Relaxed structures from a DFT study of interstitial B at the (011) twin boundary in C54 TiSi2

They can include metastable forms and reference structures, such as a clean host or a free molecule. Learned potentials proposed many of the starting structures, and made any amorphous part.

A slab (1 B, 128 Si and 64 Ti atoms), relaxed in r2SCAN with the first 40 atoms held:
193
Lattice="9.5577 5.9227 0 -9.5577 5.9227 0 0 0 36.36" pbc="T T F"
Si 0.636 0.672 14.702
Si -5.349 3.63 14.705
Si -0.57 3.63 14.705
Si 4.209 3.63 14.705
Si -4.143 6.595 14.702
Si 0.636 6.595 14.702
Si 5.415 6.595 14.702
Si -0.57 9.553 14.705
Si -2.964 2.669 15.547
Si 1.815 2.669 15.547
Si -6.527 5.633 15.548
Si -1.748 5.633 15.548
Si 3.031 5.633 15.548
Si 7.81 5.633 15.548
Si -2.964 8.592 15.547
Si 1.815 8.592 15.547
Ti -0.604 1.732 16.701
Ti -4.108 4.691 16.7
Ti 0.671 4.692 16.7
Ti 5.45 4.691 16.7
Ti -5.383 7.656 16.701
Ti -0.604 7.655 16.701
Ti 4.175 7.655 16.701
Ti 0.671 10.614 16.7
Si -2.963 2.673 17.856
Si 1.816 2.673 17.856
Si -6.526 5.635 17.856
Si -1.747 5.635 17.856
Si 3.032 5.635 17.856
Si 7.811 5.635 17.856
Si -2.963 8.596 17.856
Si 1.816 8.596 17.856
Si 0.637 0.671 18.694
Si -5.348 3.632 18.695
Si -0.569 3.632 18.695
Si 4.21 3.632 18.695
Si -4.142 6.594 18.694
Si 0.637 6.594 18.694
Si 5.416 6.594 18.694
Si -0.569 9.555 18.695
Si -0.214 3.078 6.498
Si 4.566 3.077 6.499
Si -0.214 9.001 6.498
Si 4.565 9 6.498
Si -5.43 5.34 6.906
Si -0.651 5.34 6.906
Si 4.128 5.34 6.906
Si -0.651 11.263 6.906
Ti -2.95 4.286 7.746
Ti 1.829 4.286 7.747
Ti 6.608 4.286 7.747
Ti 1.829 10.208 7.746
Ti -1.767 1.413 7.801
Ti -6.546 7.336 7.801
Ti -1.768 7.336 7.801
Ti 3.012 7.336 7.801
Si -8.889 6.335 8.734
Si -4.111 6.335 8.734
Si 0.668 6.335 8.734
Si 5.447 6.335 8.734
Si -5.333 3.397 8.818
Si -0.554 3.397 8.818
Si 4.225 3.397 8.818
Si -0.554 9.32 8.818
Si -2.967 2.441 9.727
Si 1.812 2.441 9.727
Si -6.502 5.354 9.726
Si -1.723 5.354 9.726
Si 3.056 5.354 9.726
Si 7.835 5.354 9.726
Si -2.966 8.363 9.727
Si 1.812 8.363 9.727
Ti -0.564 1.477 10.703
Ti -4.131 4.471 10.728
Ti 0.648 4.471 10.728
Ti 5.427 4.471 10.728
Ti -5.343 7.4 10.703
Ti -0.564 7.4 10.703
Ti 4.215 7.4 10.703
Ti 0.648 10.394 10.728
Si -1.753 3.527 11.686
Si 3.026 3.527 11.686
Si -7.726 6.507 11.668
Si -2.947 6.507 11.668
Si 1.831 6.507 11.668
Si 6.611 6.507 11.668
Si -1.752 9.45 11.686
Si 3.026 9.45 11.686
Si 0.622 2.517 12.719
Si -5.333 5.48 12.723
Si -0.554 5.48 12.723
Si 4.224 5.48 12.723
Si -4.157 8.44 12.719
Si 0.621 8.44 12.719
Si 5.4 8.44 12.719
Si -0.554 11.403 12.723
Ti -1.749 1.593 13.671
Ti -2.965 4.554 13.672
Ti 1.814 4.553 13.672
Ti 6.593 4.554 13.672
Ti -6.528 7.516 13.67
Ti -1.749 7.516 13.671
Ti 3.03 7.516 13.67
Ti 1.814 10.476 13.672
Ti -1.745 1.596 19.73
Ti -2.966 4.555 19.727
Ti 1.813 4.557 19.727
Ti 6.591 4.556 19.729
Ti -6.524 7.517 19.726
Ti -1.745 7.518 19.73
Ti 3.034 7.517 19.727
Ti 1.813 10.479 19.726
Si 0.624 2.528 20.683
Si -5.334 5.488 20.682
Si -0.555 5.487 20.684
Si 4.222 5.488 20.682
Si -4.157 8.45 20.683
Si 0.624 8.452 20.683
Si 5.401 8.452 20.683
Si -0.556 11.41 20.681
Si -1.757 3.54 21.726
Si 3.023 3.536 21.722
Si -7.736 6.497 21.718
Si -2.958 6.497 21.724
Si 1.82 6.5 21.722
Si 6.601 6.498 21.723
Si -1.756 9.464 21.725
Si 3.022 9.465 21.723
Ti -0.563 1.496 22.677
Ti -4.152 4.46 22.682
Ti 0.628 4.46 22.687
Ti 5.408 4.457 22.676
Ti -5.34 7.416 22.683
Ti -0.566 7.422 22.676
Ti 4.217 7.422 22.68
Ti 0.627 10.385 22.681
Si -2.956 2.422 23.641
Si 1.826 2.416 23.632
Si -6.537 5.376 23.634
Si -1.765 5.38 23.642
Si 3.028 5.382 23.631
Si 7.798 5.385 23.643
Si -2.956 8.34 23.634
Si 1.821 8.352 23.634
Si 0.623 0.463 24.675
Si -5.331 3.444 24.69
Si -0.563 3.43 24.685
Si 4.225 3.426 24.676
Si -4.143 6.371 24.678
Si 0.622 6.38 24.664
Si 5.42 6.377 24.66
Si -0.561 9.361 24.676
Ti -1.753 1.411 25.641
Ti 1.821 4.336 25.617
Ti -6.516 7.316 25.627
Ti -1.754 7.34 25.632
Ti 3.047 7.34 25.614
Ti -2.956 4.322 25.674
Ti 6.607 4.337 25.657
Ti 1.825 10.285 25.66
Si 0.661 2.31 26.627
Si -0.607 5.285 26.602
Si 4.22 5.291 26.59
Si 0.636 8.269 26.619
Si -5.344 5.281 26.658
Si -4.12 8.228 26.651
Si 5.419 8.212 26.671
Si -0.575 11.249 26.654
Si 1.762 6.268 27.388
Si -7.716 6.258 27.538
Si 3.049 3.315 27.623
Si -2.964 6.238 27.551
Si 6.599 6.25 27.567
Si 3.015 9.183 27.642
Si -1.735 3.278 27.678
Si -1.706 9.213 27.651
Ti -0.505 1.264 28.637
Ti -4.161 4.21 28.59
Ti 0.655 4.345 28.56
Ti 5.372 4.277 28.616
Ti -0.523 7.135 28.595
Ti 4.069 7.097 28.62
Ti -5.367 7.165 28.623
Ti 0.61 10.215 28.611
B 1.792 6.241 29.391
Si -3.016 8.125 29.409
Si -3.03 2.119 29.452
Si 1.896 2.422 29.554
Si 1.729 8.212 29.568
Si 3.016 4.684 29.715
Si 7.245 5.737 29.789
Si -2.503 5.851 29.84
Si -7.394 6.004 29.86

A slab (1 B, 128 Si and 64 Ti atoms), relaxed in r2SCAN with the first 40 atoms held:
193
Lattice="9.5577 5.9227 0 -9.5577 5.9227 0 0 0 36.36" pbc="T T F"
Si 0.636 0.672 14.702
Si -5.349 3.63 14.705
Si -0.57 3.63 14.705
Si 4.209 3.63 14.705
Si -4.143 6.595 14.702
Si 0.636 6.595 14.702
Si 5.415 6.595 14.702
Si -0.57 9.553 14.705
Si -2.964 2.669 15.547
Si 1.815 2.669 15.547
Si -6.527 5.633 15.548
Si -1.748 5.633 15.548
Si 3.031 5.633 15.548
Si 7.81 5.633 15.548
Si -2.964 8.592 15.547
Si 1.815 8.592 15.547
Ti -0.604 1.732 16.701
Ti -4.108 4.691 16.7
Ti 0.671 4.692 16.7
Ti 5.45 4.691 16.7
Ti -5.383 7.656 16.701
Ti -0.604 7.655 16.701
Ti 4.175 7.655 16.701
Ti 0.671 10.614 16.7
Si -2.963 2.673 17.856
Si 1.816 2.673 17.856
Si -6.526 5.635 17.856
Si -1.747 5.635 17.856
Si 3.032 5.635 17.856
Si 7.811 5.635 17.856
Si -2.963 8.596 17.856
Si 1.816 8.596 17.856
Si 0.637 0.671 18.694
Si -5.348 3.632 18.695
Si -0.569 3.632 18.695
Si 4.21 3.632 18.695
Si -4.142 6.594 18.694
Si 0.637 6.594 18.694
Si 5.416 6.594 18.694
Si -0.569 9.555 18.695
Si -0.215 3.078 6.498
Si 4.564 3.078 6.498
Si -0.215 9.001 6.498
Si 4.564 9.001 6.498
Si -5.43 5.34 6.906
Si -0.651 5.34 6.906
Si 4.128 5.34 6.906
Si -0.651 11.263 6.906
Ti -2.95 4.285 7.746
Ti 1.829 4.285 7.747
Ti 6.608 4.285 7.746
Ti 1.829 10.208 7.746
Ti -1.767 1.413 7.801
Ti -6.546 7.336 7.801
Ti -1.767 7.336 7.801
Ti 3.011 7.336 7.801
Si -8.889 6.335 8.735
Si -4.11 6.335 8.734
Si 0.668 6.335 8.735
Si 5.447 6.335 8.734
Si -5.333 3.396 8.818
Si -0.554 3.397 8.818
Si 4.225 3.397 8.818
Si -0.554 9.319 8.818
Si -2.967 2.441 9.727
Si 1.812 2.441 9.727
Si -6.502 5.354 9.726
Si -1.723 5.354 9.726
Si 3.056 5.354 9.726
Si 7.835 5.354 9.726
Si -2.967 8.363 9.727
Si 1.812 8.363 9.727
Ti -0.564 1.477 10.703
Ti -4.131 4.471 10.728
Ti 0.648 4.471 10.728
Ti 5.427 4.471 10.728
Ti -5.343 7.4 10.703
Ti -0.564 7.4 10.704
Ti 4.215 7.4 10.703
Ti 0.648 10.393 10.729
Si -1.753 3.527 11.686
Si 3.027 3.527 11.686
Si -7.726 6.507 11.668
Si -2.948 6.507 11.668
Si 1.832 6.507 11.668
Si 6.61 6.507 11.668
Si -1.753 9.45 11.686
Si 3.027 9.45 11.686
Si 0.622 2.517 12.719
Si -5.333 5.48 12.723
Si -0.554 5.48 12.723
Si 4.224 5.48 12.723
Si -4.157 8.44 12.719
Si 0.621 8.44 12.719
Si 5.4 8.44 12.719
Si -0.554 11.403 12.723
Ti -1.749 1.593 13.67
Ti -2.965 4.554 13.672
Ti 1.814 4.553 13.672
Ti 6.593 4.554 13.672
Ti -6.528 7.516 13.671
Ti -1.749 7.516 13.67
Ti 3.03 7.516 13.671
Ti 1.814 10.476 13.672
Ti -1.745 1.596 19.729
Ti -2.966 4.555 19.73
Ti 1.814 4.557 19.727
Ti 6.592 4.556 19.728
Ti -6.523 7.517 19.728
Ti -1.745 7.518 19.728
Ti 3.035 7.517 19.729
Ti 1.813 10.478 19.726
Si 0.624 2.529 20.682
Si -5.335 5.489 20.683
Si -0.554 5.489 20.681
Si 4.223 5.487 20.682
Si -4.155 8.45 20.686
Si 0.623 8.45 20.682
Si 5.403 8.449 20.683
Si -0.555 11.413 20.68
Si -1.756 3.542 21.727
Si 3.023 3.54 21.724
Si -7.738 6.494 21.718
Si -2.954 6.498 21.723
Si 1.822 6.5 21.724
Si 6.602 6.502 21.722
Si -1.753 9.462 21.721
Si 3.021 9.457 21.72
Ti -0.563 1.499 22.678
Ti -4.148 4.46 22.68
Ti 0.628 4.461 22.682
Ti 5.411 4.464 22.682
Ti -5.343 7.419 22.684
Ti -0.563 7.422 22.681
Ti 4.217 7.422 22.681
Ti 0.627 10.376 22.676
Si -2.954 2.428 23.645
Si 1.814 2.415 23.622
Si -6.537 5.37 23.629
Si -1.757 5.385 23.648
Si 3.022 5.39 23.642
Si 7.801 5.385 23.634
Si -2.945 8.34 23.631
Si 1.825 8.344 23.637
Si 0.623 0.442 24.662
Si -5.337 3.435 24.692
Si -0.568 3.445 24.677
Si 4.221 3.416 24.664
Si -4.136 6.377 24.671
Si 0.621 6.391 24.684
Si 5.409 6.395 24.67
Si -0.562 9.362 24.684
Ti 6.595 4.347 25.62
Ti 1.802 4.365 25.628
Ti -6.527 7.288 25.59
Ti 1.826 10.267 25.645
Ti -1.751 1.416 25.655
Ti -2.945 4.35 25.669
Ti -1.742 7.322 25.651
Ti 3.015 7.336 25.651
Si 0.647 2.29 26.564
Si -5.341 5.295 26.617
Si 4.204 5.324 26.606
Si -4.101 8.224 26.624
Si 0.644 8.244 26.619
Si -0.587 11.214 26.633
Si -0.533 5.293 26.717
Si 5.426 8.255 26.669
Si 3.121 3.258 27.38
Si 6.568 6.237 27.547
Si -7.754 6.266 27.569
Si -2.931 6.252 27.559
Si -1.753 9.24 27.599
Si -1.715 3.324 27.663
Si 1.81 6.228 27.686
Si 3.034 9.259 27.718
Ti -0.6 1.275 28.559
Ti 0.835 4.046 28.572
Ti -4.215 4.327 28.639
Ti 4.216 7.151 28.646
Ti -0.595 7.255 28.591
Ti 0.636 10.156 28.576
Ti 5.233 4.263 28.657
Ti -5.304 7.223 28.67
Si -3.061 2.278 29.442
B 3.061 3.247 29.367
Si 1.82 7.973 29.393
Si -2.978 8.333 29.509
Si 2.915 5.226 29.642
Si -6.815 5.346 29.597
Si 1.804 1.716 29.687
Si 7.002 5.923 29.838
Si -2.7 6.077 29.893

A slab (128 Si and 64 Ti atoms), relaxed in r2SCAN with the first 40 atoms held:
192
Lattice="9.5577 5.9227 0 -9.5577 5.9227 0 0 0 36.36" pbc="T T F"
Si 0.636 0.672 14.702
Si -5.349 3.63 14.705
Si -0.57 3.63 14.705
Si 4.209 3.63 14.705
Si -4.143 6.595 14.702
Si 0.636 6.595 14.702
Si 5.415 6.595 14.702
Si -0.57 9.553 14.705
Si -2.964 2.669 15.547
Si 1.815 2.669 15.547
Si -6.527 5.633 15.548
Si -1.748 5.633 15.548
Si 3.031 5.633 15.548
Si 7.81 5.633 15.548
Si -2.964 8.592 15.547
Si 1.815 8.592 15.547
Ti -0.604 1.732 16.701
Ti -4.108 4.691 16.7
Ti 0.671 4.692 16.7
Ti 5.45 4.691 16.7
Ti -5.383 7.656 16.701
Ti -0.604 7.655 16.701
Ti 4.175 7.655 16.701
Ti 0.671 10.614 16.7
Si -2.963 2.673 17.856
Si 1.816 2.673 17.856
Si -6.526 5.635 17.856
Si -1.747 5.635 17.856
Si 3.032 5.635 17.856
Si 7.811 5.635 17.856
Si -2.963 8.596 17.856
Si 1.816 8.596 17.856
Si 0.637 0.671 18.694
Si -5.348 3.632 18.695
Si -0.569 3.632 18.695
Si 4.21 3.632 18.695
Si -4.142 6.594 18.694
Si 0.637 6.594 18.694
Si 5.416 6.594 18.694
Si -0.569 9.555 18.695
Si -0.215 3.078 6.499
Si 4.563 3.079 6.499
Si -0.215 9.001 6.499
Si 4.564 9.001 6.499
Si -5.431 5.34 6.907
Si -0.652 5.341 6.906
Si 4.127 5.341 6.906
Si -0.652 11.263 6.907
Ti -2.952 4.286 7.747
Ti 1.827 4.286 7.747
Ti 6.606 4.286 7.747
Ti 1.827 10.209 7.747
Ti -1.769 1.413 7.802
Ti -6.547 7.336 7.802
Ti -1.768 7.336 7.802
Ti 3.01 7.336 7.802
Si 0.667 0.413 8.735
Si -4.112 6.335 8.734
Si 0.667 6.335 8.735
Si 5.446 6.335 8.734
Si -5.334 3.397 8.818
Si -0.555 3.397 8.818
Si 4.224 3.397 8.818
Si -0.555 9.32 8.818
Si -2.968 2.441 9.728
Si 1.811 2.441 9.728
Si -6.503 5.354 9.726
Si -1.724 5.354 9.726
Si 3.055 5.354 9.726
Si 7.834 5.354 9.726
Si -2.968 8.364 9.728
Si 1.811 8.364 9.728
Ti -0.565 1.477 10.704
Ti -4.132 4.471 10.729
Ti 0.647 4.471 10.729
Ti 5.426 4.471 10.728
Ti -5.344 7.4 10.704
Ti -0.565 7.4 10.704
Ti 4.214 7.4 10.704
Ti 0.647 10.394 10.728
Si -1.754 3.527 11.686
Si 3.026 3.527 11.686
Si -7.727 6.507 11.669
Si -2.948 6.507 11.669
Si 1.831 6.507 11.669
Si 6.61 6.507 11.669
Si -1.753 9.45 11.686
Si 3.026 9.45 11.686
Si 0.621 2.518 12.719
Si -5.334 5.48 12.723
Si -0.555 5.481 12.723
Si 4.224 5.481 12.723
Si -4.158 8.44 12.719
Si 0.621 8.44 12.719
Si 5.4 8.44 12.719
Si -0.555 11.403 12.724
Ti -1.749 1.593 13.671
Ti -2.965 4.554 13.672
Ti 1.814 4.553 13.672
Ti 6.593 4.554 13.672
Ti -6.528 7.516 13.671
Ti -1.749 7.516 13.671
Ti 3.03 7.516 13.67
Ti 1.814 10.476 13.673
Ti -1.747 1.598 19.729
Ti -2.967 4.556 19.728
Ti 1.812 4.557 19.727
Ti 6.59 4.555 19.726
Ti -6.525 7.517 19.727
Ti -1.746 7.518 19.729
Ti 3.033 7.518 19.729
Ti 1.811 10.48 19.727
Si 0.621 2.529 20.683
Si -5.337 5.489 20.681
Si -0.555 5.489 20.683
Si 4.22 5.487 20.682
Si -4.158 8.45 20.682
Si 0.622 8.452 20.682
Si 5.401 8.452 20.685
Si -0.557 11.413 20.681
Si -1.759 3.544 21.726
Si 3.018 3.539 21.724
Si -7.74 6.503 21.723
Si -2.957 6.5 21.722
Si 1.818 6.499 21.725
Si 6.599 6.5 21.72
Si -1.756 9.463 21.723
Si 3.019 9.463 21.726
Ti -0.566 1.502 22.679
Ti -4.155 4.464 22.681
Ti 0.623 4.46 22.689
Ti 5.408 4.462 22.678
Ti -5.345 7.423 22.681
Ti -0.564 7.419 22.676
Ti 4.21 7.415 22.676
Ti 0.626 10.382 22.679
Si -2.967 2.421 23.631
Si 1.821 2.426 23.643
Si -6.539 5.381 23.637
Si -1.765 5.39 23.642
Si 3.018 5.377 23.641
Si 7.798 5.381 23.632
Si -2.954 8.344 23.637
Si 1.819 8.342 23.638
Si 0.618 0.452 24.662
Si -5.35 3.411 24.669
Si -0.568 3.442 24.683
Si 4.224 3.428 24.676
Si -4.145 6.386 24.663
Si 0.618 6.386 24.684
Si 5.405 6.38 24.666
Si -0.56 9.354 24.677
Ti -1.762 1.416 25.628
Ti -2.965 4.343 25.645
Ti 6.598 4.337 25.635
Ti -6.52 7.339 25.64
Ti 3.013 7.308 25.635
Ti 1.817 10.281 25.646
Ti 1.818 4.363 25.662
Ti -1.75 7.34 25.652
Si 0.627 2.332 26.623
Si -5.348 5.289 26.581
Si 4.195 5.286 26.605
Si 5.419 8.237 26.644
Si 0.641 8.253 26.629
Si -0.603 11.215 26.612
Si -0.574 5.311 26.672
Si -4.13 8.237 26.679
Si -7.78 6.292 27.478
Si -2.953 6.259 27.548
Si 6.58 6.251 27.52
Si -1.738 3.296 27.618
Si -1.76 9.235 27.64
Si 3.047 9.224 27.616
Si 3.088 3.333 27.681
Si 1.815 6.297 27.69
Ti -0.627 1.227 28.544
Ti 0.672 4.212 28.56
Ti -4.207 4.3 28.6
Ti 5.343 4.31 28.607
Ti 4.22 7.146 28.644
Ti -0.6 7.242 28.593
Ti 0.646 10.211 28.567
Ti -5.372 7.06 28.654
Si -3.014 2.293 29.444
Si 2.859 5.044 29.494
Si -3.118 8.214 29.477
Si 1.943 8.191 29.516
Si -6.549 4.662 29.686
Si 6.97 5.943 29.828
Si -7.889 6.613 29.788
Si -2.576 5.975 29.859

A slab (1 B, 128 Si and 64 Ti atoms), relaxed in r2SCAN with the first 40 atoms held:
193
Lattice="9.5577 5.9227 0 -9.5577 5.9227 0 0 0 36.36" pbc="T T F"
Si 0.636 0.672 14.702
Si -5.349 3.63 14.705
Si -0.57 3.63 14.705
Si 4.209 3.63 14.705
Si -4.143 6.595 14.702
Si 0.636 6.595 14.702
Si 5.415 6.595 14.702
Si -0.57 9.553 14.705
Si -2.964 2.669 15.547
Si 1.815 2.669 15.547
Si -6.527 5.633 15.548
Si -1.748 5.633 15.548
Si 3.031 5.633 15.548
Si 7.81 5.633 15.548
Si -2.964 8.592 15.547
Si 1.815 8.592 15.547
Ti -0.604 1.732 16.701
Ti -4.108 4.691 16.7
Ti 0.671 4.692 16.7
Ti 5.45 4.691 16.7
Ti -5.383 7.656 16.701
Ti -0.604 7.655 16.701
Ti 4.175 7.655 16.701
Ti 0.671 10.614 16.7
Si -2.963 2.673 17.856
Si 1.816 2.673 17.856
Si -6.526 5.635 17.856
Si -1.747 5.635 17.856
Si 3.032 5.635 17.856
Si 7.811 5.635 17.856
Si -2.963 8.596 17.856
Si 1.816 8.596 17.856
Si 0.637 0.671 18.694
Si -5.348 3.632 18.695
Si -0.569 3.632 18.695
Si 4.21 3.632 18.695
Si -4.142 6.594 18.694
Si 0.637 6.594 18.694
Si 5.416 6.594 18.694
Si -0.569 9.555 18.695
Si -0.575 3.215 6.439
Si 4.587 3.045 6.523
Si -5.003 3.122 6.483
Si -0.71 9.776 6.598
Si 0.614 7.822 6.683
Si -0.442 5.533 6.763
Si 4.106 5.317 6.924
Si -5.46 5.368 6.872
B 0.719 2.15 7.558
Ti 1.748 4.245 7.71
Ti -2.915 4.321 7.715
Ti 2.958 7.366 7.749
Ti 1.854 10.118 7.691
Ti -1.62 1.329 7.85
Ti 6.532 4.287 7.817
Ti -6.623 7.351 7.773
Ti -1.744 7.409 7.785
Si -8.861 6.309 8.623
Si -4.123 6.357 8.703
Si 0.665 6.375 8.738
Si 5.443 6.359 8.708
Si -5.321 3.392 8.802
Si 4.171 3.395 8.819
Si -0.61 3.435 8.852
Si -0.578 9.355 8.892
Si -2.977 2.427 9.684
Si -6.502 5.359 9.688
Si -1.773 5.417 9.736
Si 3.025 5.376 9.687
Si -3.002 8.356 9.749
Si 1.8 2.411 9.793
Si 7.798 5.367 9.757
Si 1.834 8.35 9.777
Ti -0.559 1.482 10.687
Ti -4.129 4.469 10.709
Ti 0.639 4.471 10.736
Ti 5.402 4.481 10.718
Ti -5.348 7.395 10.709
Ti -0.566 7.422 10.711
Ti 4.218 7.396 10.701
Ti 0.659 10.384 10.749
Si -1.762 3.53 11.664
Si 3.034 3.54 11.694
Si -7.716 6.484 11.677
Si -2.959 6.504 11.679
Si 1.831 6.494 11.682
Si 6.605 6.505 11.675
Si -1.767 9.441 11.697
Si 3.041 9.449 11.692
Si 0.622 2.508 12.723
Si -5.328 5.477 12.72
Si -0.559 5.476 12.727
Si 4.222 5.482 12.724
Si -4.163 8.443 12.722
Si 0.625 8.427 12.731
Si 5.397 8.444 12.717
Si -0.56 11.402 12.723
Ti -1.748 1.593 13.665
Ti -2.964 4.551 13.672
Ti 1.811 4.551 13.673
Ti 6.589 4.554 13.674
Ti -6.526 7.517 13.669
Ti -1.748 7.513 13.674
Ti 3.033 7.518 13.672
Ti 1.813 10.474 13.668
Ti -1.744 1.595 19.729
Ti -2.966 4.557 19.727
Ti 1.812 4.556 19.727
Ti 6.592 4.556 19.727
Ti -6.523 7.518 19.729
Ti -1.745 7.518 19.729
Ti 3.035 7.518 19.729
Ti 1.812 10.479 19.727
Si 0.623 2.529 20.684
Si -5.334 5.487 20.682
Si -0.555 5.488 20.681
Si 4.224 5.487 20.682
Si -4.155 8.452 20.683
Si 0.623 8.452 20.684
Si 5.403 8.451 20.683
Si -0.555 11.41 20.681
Si -1.756 3.54 21.724
Si 3.023 3.541 21.724
Si -7.737 6.496 21.721
Si -2.958 6.496 21.722
Si 1.821 6.497 21.721
Si 6.6 6.496 21.721
Si -1.756 9.463 21.725
Si 3.023 9.463 21.724
Ti -0.562 1.497 22.679
Ti -4.153 4.459 22.681
Ti 0.626 4.46 22.681
Ti 5.405 4.459 22.681
Ti -5.341 7.42 22.678
Ti -0.562 7.42 22.678
Ti 4.217 7.42 22.678
Ti 0.626 10.382 22.681
Si -2.954 2.422 23.634
Si 1.825 2.422 23.635
Si -6.539 5.382 23.639
Si -1.76 5.381 23.639
Si 3.019 5.381 23.639
Si 7.798 5.381 23.639
Si -2.954 8.344 23.635
Si 1.825 8.344 23.635
Si 0.634 0.456 24.667
Si -5.336 3.436 24.684
Si -0.557 3.436 24.684
Si 4.222 3.437 24.684
Si -4.146 6.379 24.667
Si 0.633 6.379 24.667
Si 5.412 6.379 24.667
Si -0.557 9.359 24.684
Ti -1.743 1.409 25.63
Ti -6.522 7.332 25.631
Ti -1.743 7.332 25.631
Ti 3.036 7.332 25.631
Ti -2.956 4.339 25.654
Ti 1.823 4.339 25.654
Ti 6.602 4.339 25.654
Ti 1.823 10.261 25.655
Si 0.664 2.293 26.633
Si -5.355 5.304 26.633
Si -0.577 5.304 26.633
Si 4.202 5.304 26.632
Si -4.114 8.216 26.633
Si 0.665 8.216 26.633
Si 5.444 8.216 26.633
Si -0.576 11.227 26.633
Si -7.723 6.258 27.54
Si -2.945 6.258 27.54
Si 1.835 6.258 27.54
Si 6.613 6.258 27.54
Si -1.722 3.274 27.624
Si 3.057 3.274 27.624
Si -1.721 9.197 27.624
Si 3.057 9.197 27.624
Ti -0.564 1.224 28.611
Ti -4.158 4.273 28.557
Ti 0.62 4.273 28.557
Ti 5.399 4.273 28.557
Ti -5.343 7.147 28.611
Ti -0.564 7.147 28.611
Ti 4.215 7.147 28.611
Ti 0.621 10.196 28.557
Si -3.042 2.276 29.452
Si 1.737 2.277 29.452
Si -3.042 8.199 29.452
Si 1.737 8.199 29.452
Si -7.385 5.939 29.86
Si -2.605 5.937 29.86
Si 2.174 5.937 29.86
Si 6.952 5.938 29.86
